Relaxed surfaces of Gd4VO4Se4 (C2/m)

Miller indices refer to the conventional cell with roughly a = 15.8 Å, b = 3.8 Å, c = 9.6 Å, beta = 118.0°. A slab's termination, or an adsorbate's site, needn't be the most stable one. Unless it was free, the lattice is the bulk crystal's, which may come from another functional.

A (20-1) slab (8 Gd, 8 O, 8 Se and 2 V atoms, net moment 2 μB), relaxed in r2SCAN:
26
Lattice="3.773 0 0 1.8865 9.1023 0 0 0 28.6407" pbc="T T F"
Se 3.773 4.232 7.71
Gd 1.887 2.273 8.674
Se 3.773 8.285 8.928
Gd 1.887 5.69 9.679
O 3.773 1.595 9.813
O 1.887 3.528 10.439
V 1.887 9.05 10.6
O 3.773 5.458 10.943
O 1.887 7.423 11.426
Gd 3.773 3.256 11.637
Se 1.887 0.736 12.256
Gd 3.773 6.892 12.663
Se 1.887 4.528 13.63
Se 1.887 7.564 15.011
Gd 3.773 5.2 15.978
Se 3.773 2.254 16.384
Gd 3.773 8.837 17.004
O 1.887 4.669 17.214
O 3.773 6.634 17.698
V 1.887 3.042 18.041
O 1.887 8.564 18.202
O 1.887 1.394 18.827
Gd 1.887 6.403 18.962
Se 3.773 3.807 19.712
Gd 3.773 0.717 19.967
Se 3.773 7.86 20.931

A (001) slab (8 Gd, 8 O, 8 Se and 2 V atoms, net moment 2 μB), relaxed in r2SCAN with the first 9 atoms held:
26
Lattice="3.773 0 0 -1.8865 7.947 0 0 0 30.5636" pbc="T T F"
O 1.887 5.569 12.819
Se 0 1.016 13.165
Gd 1.887 3.417 13.485
Gd 0 6.605 13.542
O 0 4.343 14.44
Se 1.887 6.339 16.124
V 0 4.523 16.263
Se 1.887 2.706 16.402
O 0 4.702 18.085
Se 1.887 1.541 7.465
Se 0 6.215 7.853
V 0 0.017 8.016
O 0 0.197 9.752
Gd 1.887 5.848 10.537
Gd 1.887 1.124 10.628
Se 0 3.503 10.898
O 0 6.899 11.282
Gd 0 2.386 18.901
Gd 1.887 5.619 19.074
Se 1.887 0.01 19.375
O 1.887 3.438 19.635
O 0 2.15 21.152
Se 0 5.469 21.82
Gd 1.887 3.082 21.858
Gd 0 0.105 22.026
O 1.887 1.002 22.809

A (001) slab (8 Gd, 8 O, 8 Se and 2 V atoms, net moment 2 μB), relaxed in r2SCAN:
26
Lattice="3.773 0 0 -1.8865 7.947 0 0 0 30.7008" pbc="T T F"
O 1.887 0.801 7.668
Se 1.887 4.4 7.874
Gd 0 1.86 8.294
Gd 0 6.579 8.469
O 1.887 7.615 9.315
Se 1.887 1.769 10.901
V 1.887 7.923 11.118
Se 0 6.089 11.332
O 0 0.186 12.943
Gd 1.887 1.106 13.895
Gd 1.887 5.865 13.857
Se 0 3.503 14.228
O 0 6.91 14.58
O 1.887 5.559 16.121
Se 0 1.02 16.472
Gd 1.887 3.416 16.806
Gd 0 6.605 16.843
O 0 4.336 17.758
Se 1.887 6.381 19.369
V 0 4.547 19.582
Se 1.887 2.753 19.8
O 0 4.855 21.386
Gd 1.887 5.89 22.232
Gd 0 2.663 22.407
Se 1.887 0.122 22.827
O 1.887 3.722 23.033

A (20-1) slab (12 Gd, 12 O, 12 Se and 3 V atoms, net moment 3 μB), relaxed in r2SCAN with the first 15 atoms held:
39
Lattice="3.773 0 0 1.8865 9.1023 0 0 0 36.0039" pbc="T T F"
Se 1.887 4.54 13.588
Se 1.887 7.552 15.053
Gd 3.773 5.147 15.932
Se 3.773 2.178 16.371
O 1.887 4.611 17.15
Gd 3.773 8.788 17.096
O 3.773 6.574 17.676
V 1.887 2.99 18.002
O 1.887 8.508 18.328
O 1.887 1.369 18.854
Gd 1.887 6.294 18.908
Se 3.773 3.802 19.633
Gd 3.773 0.833 20.071
Se 3.773 7.53 20.951
Se 1.887 1.439 22.416
Se 3.773 4.262 7.694
Gd 1.887 2.301 8.652
Se 3.773 8.309 8.921
Gd 1.887 5.725 9.67
O 3.773 1.619 9.795
O 1.887 3.556 10.412
V 1.887 9.078 10.591
O 3.773 5.492 10.934
O 1.887 7.455 11.428
Gd 3.773 3.281 11.608
Se 1.887 0.768 12.245
Gd 3.773 6.927 12.666
Gd 1.887 8.155 23.338
Se 1.887 5.212 23.759
Gd 3.773 2.699 24.396
O 3.773 7.627 24.576
O 3.773 0.488 25.069
V 3.773 6.004 25.413
O 1.887 2.424 25.592
O 3.773 4.361 26.209
Gd 1.887 0.255 26.334
Se 1.887 6.773 27.083
Gd 1.887 3.678 27.352
Se 3.773 1.718 28.31
